Relaxed structures from a DFT study of these cases:
- a Ga vacancy with added 3 H near the interface of amorphous HfO2 on amorphous InGa3Zn2O8
- a Ga vacancy near the interface of amorphous HfO2 on amorphous InGa3Zn2O8

They can include metastable forms and reference structures, such as a clean host or a free molecule. Learned potentials proposed many of the starting structures, and made any amorphous part.

A periodic cell (Ga29H3Hf40In10O160Zn20, charge +3, net moment 1 μB), relaxed in r2SCAN:
262
Lattice="11 0 0 0 11 0 0 0 25.96" pbc="T T T"
O 8.318 1.42 0.039
O 6.377 8.352 0.004
Ga 0.922 4.927 0.162
O 0.799 1.442 0.493
Ga 1.962 9.424 0.635
O 4.635 5.73 0.72
O 4.551 10.955 0.724
Zn 5.036 1.861 0.876
O 3.53 8.426 0.891
O 10.405 5.925 0.96
O 0.457 8.323 0.982
In 9.911 2.482 1.129
O 7.934 9.888 1.276
O 1.958 5.762 1.538
Zn 7.591 0.759 1.745
O 7.354 5.883 1.698
Zn 7.234 7.978 1.763
In 9.989 9.777 1.946
Zn 2.854 3.993 1.985
Zn 5.849 4.653 2.012
O 3.431 2.115 2.06
O 1.373 10.475 2.074
Ga 1.69 1.401 2.172
Ga 0.676 6.931 2.316
Ga 4.824 9.955 2.263
O 6.215 2.754 2.403
O 9.149 7.776 2.447
O 9.594 0.857 2.475
O 0.97 3.246 2.46
In 3.668 6.886 2.47
O 9.083 3.76 2.587
Ga 9.075 5.659 2.562
O 5.475 8.195 2.874
O 6.163 0.202 3.018
O 4.226 4.879 3.18
O 1.946 7.965 3.245
Zn 4.794 1.726 3.53
O 10.806 5.887 3.58
Zn 7.741 2.994 3.725
O 3.747 10.382 3.664
Ga 1.98 9.843 3.776
Ga 0.482 4.224 3.963
O 1.429 0.961 4.077
O 10.342 9.732 4.152
O 8.325 6.029 4.339
In 10.315 0.906 4.515
In 9.085 8.001 4.549
Ga 6.997 10.855 4.629
O 3.928 6.839 4.763
Ga 5.686 7.932 4.761
O 7.248 9.072 4.844
O 8.251 1.234 4.92
O 4.103 2.75 5.024
Ga 3.774 4.843 4.995
O 10.56 3.085 5.104
O 1.953 4.485 5.143
O 7.08 3.574 5.481
O 1.888 9.396 5.598
In 2.257 1.976 5.681
Ga 7.537 5.327 5.812
O 5.969 0.706 5.914
Ga 2.992 7.988 5.864
O 6.289 6.657 5.965
O 4.743 8.858 6.243
Zn 0.083 9.451 6.317
O 9.949 7.887 6.417
O -0.001 0.476 6.515
Zn 5.388 3.084 6.455
Ga 7.733 1.722 6.723
Ga 4.785 10.629 6.816
Ga 10.675 3.471 6.902
O 4.18 4.614 6.934
O 3.179 0.531 6.98
Zn 1.978 5.114 7.2
O 2.275 7.087 7.254
O 1.424 2.898 7.353
O 8.341 5.413 7.493
O 8.356 0.058 7.555
O 0.029 5.147 7.566
Ga 9.837 6.513 7.581
Zn 5.936 7.635 7.556
O 9.287 2.542 7.666
O 6.608 2.591 7.957
Ga 10.041 0.733 8.072
Ga 2.168 10.592 8.217
O 0.528 9.773 8.367
O 5.582 10.727 8.493
O 7.4 8.281 8.725
O 3.349 9.278 8.816
Ga 7.326 10.12 8.786
Ga 4.48 4.806 8.854
O 4.789 6.884 8.928
Ga 3.006 7.372 8.934
Zn 2.316 2.465 8.975
Zn 5.432 1.612 9.136
H 9.036 8.009 9.111
In 7.921 4.075 9.196
O 2.66 5.341 9.226
O 9.968 7.624 9.218
O 4.091 2.987 9.486
O 2.397 0.643 9.71
O 6.075 4.859 9.726
O 10.449 0.903 9.813
Ga 0.418 8.753 9.845
H 0.164 3.245 10.283
In 6.531 6.956 10.342
O 1.769 7.585 10.309
O 1.118 3.227 10.445
O 8.381 5.822 10.437
Ga 4.084 10.085 10.355
O 7.856 10.914 10.361
O 8.532 2.906 10.809
O 5.01 0.78 10.896
Ga 1.878 4.928 10.869
O 5.613 9.112 10.952
Zn 1.098 0.991 11.114
Ga 9.098 1.177 11.133
In 9.817 6.823 11.406
O 8.242 8.372 11.642
Ga 6.5 10.77 11.646
O 0.06 8.75 11.7
In 4.121 2.515 11.78
O 3.365 4.45 11.819
O 2.882 9.731 11.757
O 0.537 5.688 11.899
Ga 1.974 8.197 12.248
O 6.04 6.601 12.327
O 10.576 0.808 12.394
O 8.285 9.338 12.535
O 2.513 1.383 12.641
Zn 7.711 3.297 12.556
O 7.5 1.105 12.656
Ga 4.726 5.383 12.666
O 3.385 7.037 12.736
O 5.729 3.619 12.848
Zn 5.272 8.342 12.913
Zn 10.222 10.002 13.029
O 5.457 10.432 13.193
Zn 3.503 10.722 13.301
O 0.86 3.29 13.536
O 9.761 6.954 13.546
O 9.092 4.183 13.669
Hf 0.039 4.98 13.787
H 10.349 7.594 13.98
Hf 1.029 1.473 14.198
O 1.69 8.319 14.188
Hf 6.504 0.668 14.503
O 4.329 5.201 14.522
Zn 8.327 6.424 14.82
Hf 3.241 6.942 14.816
O 5.008 7.983 14.85
O 10.938 10.477 14.825
O 4.774 1.874 14.935
O 2.555 10.784 14.966
O 1.507 5.674 15.078
O 7.977 10.537 15.136
O 10.164 1.945 15.169
O 7.34 2.445 15.178
Hf 5.62 3.757 15.15
O 7.168 5.058 15.571
O 9.971 5.431 15.628
Hf 8.962 3.591 15.744
O 5.321 10.46 15.743
O 2.099 2.105 15.82
Hf 1.338 9.382 16.048
Hf 9.46 0.337 16.102
O 7.904 7.765 16.1
Hf 3.882 0.711 16.41
Hf 6.141 8.747 16.476
O 2.7 7.837 16.607
O 10.889 7.824 16.581
Hf 0.516 5.911 16.889
O 10.911 3.707 17.036
O 5.326 3.895 17.102
O 5.388 7.023 17.405
O 10.498 10.164 17.412
Hf 1.732 2.964 17.543
O 2.524 10.418 17.527
O 8.332 4.061 17.633
O 5.68 1.059 17.67
Hf 9.153 8.307 17.705
O 9.281 1.536 17.776
Hf 6.768 5.505 17.758
O 7.705 9.751 17.769
O 2.126 4.938 17.879
O 3.396 1.941 18.123
O 5.172 9.396 18.246
Hf 3.697 7.96 18.456
O 0.847 1.562 18.646
O 8.19 6.737 18.618
Hf 5.279 2.744 18.841
Hf 9.895 3.461 18.849
O 10.681 5.655 18.792
O 1.664 7.55 19.029
Hf 10.117 0.275 19.183
Hf 6.428 10.854 19.203
O 6.085 4.694 19.441
Hf 2.678 0.379 19.455
O 10.106 8.344 19.515
O 3.816 6.327 19.612
O 6.941 2.019 19.792
Hf 1.735 5.618 19.862
O 4.623 0.859 20.088
O 0.787 3.775 20.099
O 3.232 9.401 20.062
O 8.395 10.716 20.102
O 8.843 4.438 20.232
O 0.806 10.622 20.151
O 9.856 1.966 20.405
Hf 9.436 6.422 20.396
O 4.199 3.373 20.465
Hf 0.944 8.662 20.573
O 6.162 9.742 20.982
O 2.334 1.558 21.181
Hf 4.745 5.264 21.165
O 0.389 6.678 21.245
Hf 7.593 3.197 21.295
O 8.05 7.632 21.267
Hf 0.542 2.295 21.506
O 2.642 5.517 21.683
Hf 8.111 9.586 21.787
Hf 4.401 9.024 21.875
O 10.284 9.366 21.94
Hf 4.239 1.971 22.025
O 6.648 4.862 21.973
O 5.287 7.146 21.98
O 2.34 8.352 22.122
O 9.145 5.666 22.424
O 6.255 2.122 22.538
O 4.225 10.941 22.567
O 8.789 2.78 22.899
O 4.27 3.965 22.901
Hf 7.267 6.632 22.914
O 0.574 3.486 23.091
Hf 1.716 6.69 23.07
O 0.466 0.939 23.279
O 8.687 10.77 23.444
O 7.212 8.662 23.461
Hf 10.685 10.132 23.698
Hf 9.738 4.382 23.826
O 0.514 8.232 24.023
O 4.342 8.917 24.019
O 3.285 1.745 24.091
Hf 7.261 2.174 24.392
O 3.196 6.312 24.377
O 0.365 5.799 24.477
O 5.879 5.949 24.458
Hf 4.051 10.858 24.603
O 6.212 0.312 24.711
Hf 1.373 2.164 24.687
O 8.595 6.643 24.691
Hf 4.262 4.47 24.774
O 8.115 3.978 24.978
Hf 7.574 9.862 25.108
O 2.082 10.403 25.068
O 5.599 3.027 25.405
Hf 10.289 7.399 25.391
Hf 4.698 7.458 25.36
O 9.648 9.393 25.372
O 10.776 3.524 25.514
O 2.445 3.843 25.61
Zn 7.342 5.538 25.783

A periodic cell (Ga29H3Hf40In10O160Zn20, charge +4, net moment 2 μB), relaxed in r2SCAN:
262
Lattice="11 0 0 0 11 0 0 0 25.96" pbc="T T T"
O 8.311 1.386 0.022
O 6.387 8.339 0.001
Ga 0.924 4.904 0.173
O 0.801 1.43 0.48
Ga 1.966 9.408 0.634
O 4.641 5.705 0.707
O 4.558 10.943 0.716
Zn 5.042 1.852 0.877
O 3.533 8.407 0.879
O 10.413 5.906 0.96
O 0.462 8.307 0.983
In 9.902 2.47 1.117
O 7.939 9.879 1.278
O 1.969 5.75 1.54
O 7.359 5.875 1.696
Zn 7.597 0.751 1.752
Zn 7.239 7.968 1.766
In 9.997 9.767 1.949
Zn 2.864 3.99 2.006
Zn 5.859 4.646 2.021
O 3.434 2.112 2.054
O 1.377 10.468 2.067
Ga 1.691 1.396 2.163
Ga 0.688 6.922 2.32
Ga 4.835 9.955 2.267
O 6.22 2.745 2.398
O 0.972 3.243 2.446
O 9.154 7.766 2.444
O 9.595 0.851 2.468
In 3.674 6.887 2.474
O 9.084 3.749 2.581
Ga 9.079 5.65 2.565
O 5.477 8.193 2.874
O 6.169 0.198 3.026
O 4.24 4.887 3.183
O 1.954 7.964 3.244
Zn 4.795 1.718 3.53
O 10.81 5.881 3.579
Zn 7.746 2.988 3.73
O 3.75 10.389 3.658
Ga 1.985 9.846 3.775
Ga 0.486 4.217 3.957
O 1.431 0.962 4.069
O 10.345 9.73 4.152
O 8.328 6.023 4.339
In 10.318 0.907 4.511
In 9.087 7.997 4.546
Ga 7 10.854 4.641
O 3.934 6.844 4.769
Ga 5.69 7.933 4.766
O 7.252 9.069 4.844
O 8.255 1.231 4.925
O 4.116 2.754 5.02
Ga 3.783 4.849 4.999
O 10.568 3.081 5.101
O 1.963 4.475 5.135
O 7.089 3.571 5.489
O 1.892 9.403 5.598
In 2.263 1.988 5.669
Ga 7.541 5.327 5.816
O 5.981 0.705 5.935
Ga 2.999 7.997 5.868
O 6.295 6.659 5.973
O 4.751 8.867 6.252
Zn 0.082 9.454 6.304
O 9.95 7.891 6.415
O 10.997 0.478 6.515
Zn 5.392 3.083 6.457
Ga 7.736 1.727 6.73
Ga 4.788 10.635 6.833
Ga 10.68 3.468 6.9
O 4.184 4.615 6.94
O 3.182 0.543 6.972
Zn 1.982 5.119 7.196
O 1.431 2.9 7.349
O 2.278 7.092 7.254
O 8.342 5.425 7.5
O 8.35 0.065 7.578
O 0.034 5.146 7.561
Ga 9.847 6.515 7.575
Zn 5.949 7.645 7.56
O 9.292 2.544 7.67
O 6.611 2.603 7.968
Ga 10.043 0.731 8.074
Ga 2.16 10.601 8.195
O 0.518 9.789 8.367
O 5.565 10.746 8.526
O 7.393 8.3 8.752
O 3.341 9.289 8.806
Ga 7.316 10.14 8.813
Ga 4.486 4.823 8.855
O 4.797 6.9 8.938
Ga 3.011 7.386 8.931
Zn 2.327 2.476 8.969
H 9.038 8.017 9.107
Zn 5.44 1.638 9.159
In 7.92 4.09 9.189
O 2.666 5.357 9.225
O 9.968 7.626 9.218
O 4.091 3.009 9.509
O 2.412 0.647 9.697
O 6.074 4.869 9.743
O 10.451 0.913 9.82
Ga 0.421 8.759 9.836
H 0.173 3.262 10.271
O 1.774 7.598 10.312
Ga 4.067 10.13 10.336
O 1.125 3.244 10.443
In 6.533 6.967 10.351
O 7.841 10.943 10.388
O 8.372 5.826 10.465
O 8.527 2.925 10.812
O 5.002 0.817 10.931
Ga 1.873 4.952 10.86
O 5.589 9.162 10.984
Zn 1.101 1.001 11.095
Ga 9.098 1.199 11.129
In 9.811 6.848 11.403
O 8.234 8.399 11.649
O 0.057 8.768 11.694
O 2.854 9.771 11.739
Ga 6.478 10.795 11.674
In 4.112 2.563 11.779
O 3.35 4.497 11.845
O 0.537 5.717 11.897
Ga 1.971 8.228 12.239
O 6.046 6.644 12.346
O 10.579 0.833 12.403
Zn 7.705 3.381 12.526
O 8.278 9.361 12.548
O 2.492 1.43 12.634
O 7.484 1.133 12.675
Ga 4.724 5.43 12.667
O 3.405 7.101 12.75
O 5.728 3.67 12.853
Zn 5.251 8.38 12.914
Zn 10.219 10.016 13.017
O 5.432 10.467 13.259
Zn 3.484 10.776 13.261
O 9.761 6.986 13.549
O 0.832 3.322 13.551
O 9.081 4.237 13.666
Hf 0.041 5.028 13.786
H 10.343 7.631 13.984
Hf 0.989 1.497 14.169
O 1.674 8.338 14.19
Hf 6.527 0.738 14.492
O 4.347 5.272 14.534
Zn 8.325 6.433 14.807
Hf 3.223 6.978 14.825
O 10.924 10.484 14.825
O 4.761 1.905 14.908
O 4.986 8.11 14.886
O 2.542 10.801 14.94
Hf 5.612 3.793 15.14
O 1.516 5.705 15.076
O 10.134 1.952 15.161
O 7.329 2.496 15.174
O 7.951 10.575 15.166
O 7.161 5.084 15.585
O 9.979 5.452 15.633
Hf 8.971 3.616 15.727
O 2.059 2.119 15.832
O 5.333 10.518 15.842
Hf 1.315 9.385 16.046
Hf 9.461 0.34 16.11
O 7.913 7.771 16.101
Hf 3.756 0.786 16.358
Hf 6.157 8.701 16.52
O 2.691 7.849 16.619
O 10.895 7.828 16.585
Hf 0.522 5.918 16.9
O 10.9 3.704 17.031
O 5.338 3.855 17.102
O 5.387 6.977 17.382
O 10.498 10.154 17.414
O 2.513 10.438 17.502
O 5.606 0.916 17.559
Hf 1.703 2.975 17.581
O 8.329 4.045 17.62
Hf 9.164 8.295 17.717
O 9.281 1.52 17.788
Hf 6.777 5.475 17.765
O 7.71 9.734 17.791
O 2.129 4.944 17.875
O 3.39 1.955 18.105
O 5.201 9.316 18.294
Hf 3.694 7.918 18.467
O 0.845 1.522 18.64
O 8.182 6.724 18.615
Hf 5.264 2.733 18.848
Hf 9.878 3.44 18.842
O 10.674 5.647 18.789
O 1.663 7.526 19.032
Hf 10.114 0.252 19.192
Hf 6.432 10.783 19.251
Hf 2.67 0.352 19.436
O 6.083 4.639 19.443
O 10.107 8.336 19.522
O 3.82 6.291 19.616
O 6.938 1.976 19.712
Hf 1.731 5.598 19.871
O 4.644 0.828 20.015
O 0.805 3.736 20.04
O 3.219 9.382 20.05
O 8.393 10.696 20.126
O 8.832 4.419 20.221
O 0.806 10.605 20.16
O 9.854 1.952 20.405
Hf 9.435 6.403 20.4
O 4.212 3.345 20.461
Hf 0.948 8.644 20.581
O 6.168 9.719 21
O 2.351 1.546 21.152
Hf 4.745 5.246 21.187
O 0.392 6.656 21.242
Hf 7.58 3.163 21.27
O 8.05 7.614 21.264
Hf 0.55 2.268 21.496
O 2.641 5.485 21.686
Hf 8.137 9.561 21.813
Hf 4.391 8.996 21.885
Hf 4.231 1.957 22.043
O 6.655 4.832 21.968
O 5.29 7.123 21.977
O 10.297 9.341 21.955
O 2.348 8.324 22.119
O 9.152 5.651 22.407
O 6.253 2.084 22.497
O 4.217 10.924 22.548
O 8.768 2.778 22.88
O 4.276 3.943 22.901
Hf 7.28 6.608 22.916
O 0.563 3.473 23.064
Hf 1.718 6.663 23.082
O 0.479 0.925 23.259
O 7.243 8.634 23.474
O 8.707 10.757 23.452
Hf 10.711 10.113 23.714
Hf 9.729 4.373 23.826
O 0.53 8.209 24.029
O 4.353 8.901 24.011
O 3.285 1.726 24.073
Hf 7.261 2.149 24.378
O 3.21 6.298 24.366
O 0.373 5.775 24.478
O 5.892 5.932 24.452
Hf 4.054 10.84 24.599
O 6.209 0.289 24.684
Hf 1.371 2.157 24.679
O 8.618 6.584 24.68
Hf 4.268 4.456 24.785
O 8.117 3.943 24.983
Hf 7.584 9.858 25.12
O 2.079 10.38 25.057
O 5.598 2.998 25.385
Hf 4.711 7.442 25.363
Hf 10.297 7.375 25.395
O 9.655 9.367 25.371
O 10.776 3.506 25.501
O 2.444 3.829 25.591
Zn 7.348 5.509 25.786

A periodic cell (Ga29H3Hf40In10O160Zn20, charge +2), relaxed in r2SCAN:
262
Lattice="11 0 0 0 11 0 0 0 25.96" pbc="T T T"
O 8.302 1.416 0.035
O 6.367 8.341 -0.001
Ga 0.915 4.92 0.156
O 0.792 1.45 0.498
Ga 1.952 9.415 0.631
O 4.624 5.723 0.724
O 4.546 10.95 0.723
Zn 5.028 1.86 0.882
O 3.516 8.413 0.879
O 10.397 5.919 0.951
O 0.444 8.318 0.967
In 9.897 2.482 1.129
O 7.917 9.889 1.272
O 1.952 5.753 1.53
Zn 7.581 0.758 1.748
O 7.342 5.883 1.695
Zn 7.224 7.977 1.766
In 9.978 9.776 1.936
Zn 2.848 3.997 2.007
Zn 5.838 4.657 2.021
O 3.425 2.118 2.061
O 1.361 10.475 2.059
Ga 1.684 1.403 2.176
Ga 0.663 6.922 2.3
Ga 4.819 9.964 2.272
O 6.196 2.757 2.405
O 9.141 7.773 2.437
O 9.58 0.859 2.469
O 0.973 3.251 2.473
In 3.66 6.889 2.479
O 9.055 3.758 2.573
Ga 9.063 5.656 2.565
O 5.47 8.203 2.869
O 6.151 0.211 3.027
O 4.222 4.88 3.199
O 1.93 7.959 3.214
Zn 4.781 1.748 3.549
O 10.793 5.881 3.567
Zn 7.73 2.99 3.727
O 3.721 10.371 3.655
Ga 1.952 9.826 3.762
Ga 0.507 4.239 3.983
O 1.42 0.951 4.069
O 10.346 9.734 4.117
O 8.316 6.04 4.33
In 10.31 0.896 4.514
In 9.103 8.007 4.547
Ga 6.994 10.859 4.635
O 3.926 6.864 4.758
Ga 5.687 7.938 4.763
O 7.255 9.075 4.825
O 8.248 1.243 4.91
Ga 3.772 4.857 5.021
O 4.063 2.738 5.052
O 10.578 3.085 5.102
O 1.947 4.576 5.16
O 7.053 3.577 5.47
O 1.875 9.38 5.573
In 2.242 1.894 5.719
Ga 7.531 5.326 5.801
O 5.97 0.711 5.918
Ga 3.012 8.01 5.882
O 6.279 6.652 5.955
O 4.756 8.868 6.246
O 9.975 7.886 6.405
Zn 0.12 9.44 6.387
O 0.024 0.471 6.506
Zn 5.371 3.079 6.482
Ga 7.739 1.727 6.725
Ga 10.695 3.493 6.897
O 4.201 4.636 6.943
Ga 4.813 10.626 6.851
O 3.189 0.491 7.005
Zn 1.996 5.153 7.221
O 1.438 2.901 7.348
O 2.309 7.127 7.288
O 8.389 0.061 7.521
O 8.356 5.404 7.462
O 9.303 2.553 7.647
O 0.045 5.164 7.559
Ga 9.834 6.521 7.591
Zn 5.952 7.614 7.565
O 6.622 2.593 7.96
Ga 10.059 0.76 8.057
Ga 2.221 10.613 8.318
O 0.589 9.776 8.4
O 5.628 10.722 8.502
O 7.431 8.287 8.645
Ga 7.378 10.112 8.774
Ga 4.521 4.827 8.889
O 3.408 9.302 8.885
Zn 2.343 2.537 8.989
O 4.826 6.888 8.959
Ga 3.056 7.394 8.966
H 9.117 8.043 9.131
Zn 5.53 1.59 9.213
In 7.939 4.088 9.198
O 2.687 5.338 9.231
O 10.03 7.631 9.189
O 4.15 2.983 9.481
O 2.408 0.729 9.741
O 10.473 0.934 9.793
O 6.112 4.884 9.762
Ga 0.448 8.741 9.874
O 7.84 0.044 10.287
H 0.168 3.302 10.281
O 1.807 7.571 10.329
O 1.121 3.279 10.447
O 8.468 5.804 10.365
In 6.657 7.017 10.39
Ga 4.21 10.066 10.413
O 8.552 2.928 10.821
O 5.081 0.742 10.945
Ga 1.883 4.978 10.886
O 5.701 9.062 10.966
Zn 1.096 1.016 11.113
Ga 9.121 1.205 11.107
O 8.338 8.427 11.311
In 9.775 6.893 11.441
O 0.12 8.79 11.725
Ga 6.706 10.61 11.721
In 4.141 2.491 11.751
O 3.378 4.439 11.806
O 2.957 9.718 11.769
O 0.523 5.723 11.912
Ga 1.996 8.217 12.26
O 10.582 0.818 12.385
O 6.078 6.572 12.358
O 8.191 9.333 12.466
O 2.526 1.386 12.648
Zn 7.712 3.27 12.563
O 7.546 1.097 12.7
Ga 4.736 5.375 12.652
O 3.383 7.015 12.748
O 5.733 3.601 12.856
Zn 5.371 8.318 12.964
Zn 10.019 10.015 12.956
O 5.503 10.389 13.206
Zn 3.549 10.733 13.297
O 0.84 3.293 13.526
O 9.744 6.972 13.573
O 9.079 4.195 13.675
Hf 0.026 4.99 13.778
H 10.302 7.634 14.01
Hf 1.01 1.46 14.153
O 1.711 8.312 14.202
Hf 6.504 0.663 14.502
O 4.325 5.183 14.517
Zn 8.293 6.431 14.8
Hf 3.248 6.923 14.813
O 10.915 10.471 14.799
O 4.774 1.862 14.936
O 5.015 7.957 14.877
O 2.559 10.771 14.949
Hf 5.619 3.747 15.139
O 1.5 5.664 15.082
O 10.157 1.957 15.153
O 7.337 2.445 15.189
O 7.952 10.53 15.192
O 7.155 5.06 15.576
O 9.96 5.44 15.633
Hf 8.957 3.597 15.739
O 5.303 10.45 15.749
O 2.083 2.086 15.796
Hf 1.334 9.373 16.002
Hf 9.47 0.344 16.079
O 7.886 7.748 16.117
Hf 3.864 0.698 16.398
Hf 6.13 8.748 16.493
O 2.689 7.823 16.61
O 10.88 7.827 16.577
Hf 0.508 5.916 16.88
O 10.899 3.706 17.031
O 5.317 3.891 17.099
O 5.379 7.023 17.43
O 10.454 10.159 17.417
Hf 1.72 2.955 17.507
O 2.499 10.418 17.517
O 8.325 4.06 17.636
O 5.669 1.053 17.673
Hf 9.139 8.303 17.703
O 9.275 1.539 17.766
Hf 6.761 5.501 17.752
O 7.663 9.714 17.811
O 2.114 4.921 17.881
O 3.381 1.938 18.112
O 5.133 9.401 18.252
Hf 3.677 7.953 18.45
O 0.833 1.574 18.643
O 8.184 6.726 18.625
Hf 5.262 2.74 18.831
Hf 9.89 3.462 18.844
O 10.674 5.645 18.792
O 1.647 7.538 19.029
Hf 10.093 0.277 19.171
Hf 6.406 10.848 19.203
Hf 2.655 0.376 19.441
O 6.072 4.687 19.44
O 10.094 8.332 19.517
O 3.799 6.32 19.614
O 6.92 2.012 19.792
Hf 1.72 5.607 19.859
O 4.598 0.853 20.087
O 0.761 3.779 20.127
O 3.2 9.398 20.062
O 0.783 10.62 20.139
O 8.38 10.717 20.107
O 8.83 4.433 20.23
O 9.835 1.966 20.403
Hf 9.425 6.416 20.39
O 4.181 3.368 20.459
Hf 0.931 8.66 20.565
O 6.145 9.735 20.985
O 2.313 1.551 21.18
Hf 4.732 5.257 21.157
O 0.378 6.676 21.247
Hf 7.58 3.192 21.285
O 8.037 7.625 21.266
Hf 0.521 2.288 21.505
O 2.63 5.51 21.683
Hf 8.097 9.579 21.782
Hf 4.381 9.018 21.871
O 10.269 9.363 21.937
Hf 4.221 1.962 22.015
O 6.634 4.856 21.971
O 5.273 7.141 21.978
O 2.325 8.348 22.124
O 9.132 5.66 22.422
O 6.239 2.116 22.533
O 4.208 10.934 22.565
O 8.774 2.775 22.896
O 4.256 3.956 22.897
Hf 7.254 6.625 22.911
O 0.556 3.475 23.095
Hf 1.702 6.684 23.064
O 0.449 0.931 23.282
O 8.671 10.765 23.441
O 7.203 8.654 23.46
Hf 10.668 10.125 23.695
Hf 9.723 4.376 23.825
O 0.498 8.227 24.019
O 4.332 8.911 24.016
O 3.271 1.737 24.087
Hf 7.245 2.168 24.386
O 3.184 6.306 24.373
O 0.353 5.793 24.471
O 5.866 5.94 24.456
Hf 4.04 10.853 24.602
O 6.198 0.305 24.703
Hf 1.361 2.159 24.685
O 8.581 6.631 24.688
Hf 4.25 4.463 24.768
O 8.098 3.971 24.974
Hf 7.558 9.856 25.107
O 2.072 10.399 25.067
O 5.584 3.017 25.399
Hf 10.275 7.392 25.386
Hf 4.684 7.452 25.36
O 9.63 9.387 25.37
O 10.761 3.522 25.514
O 2.431 3.837 25.593
Zn 7.328 5.531 25.783
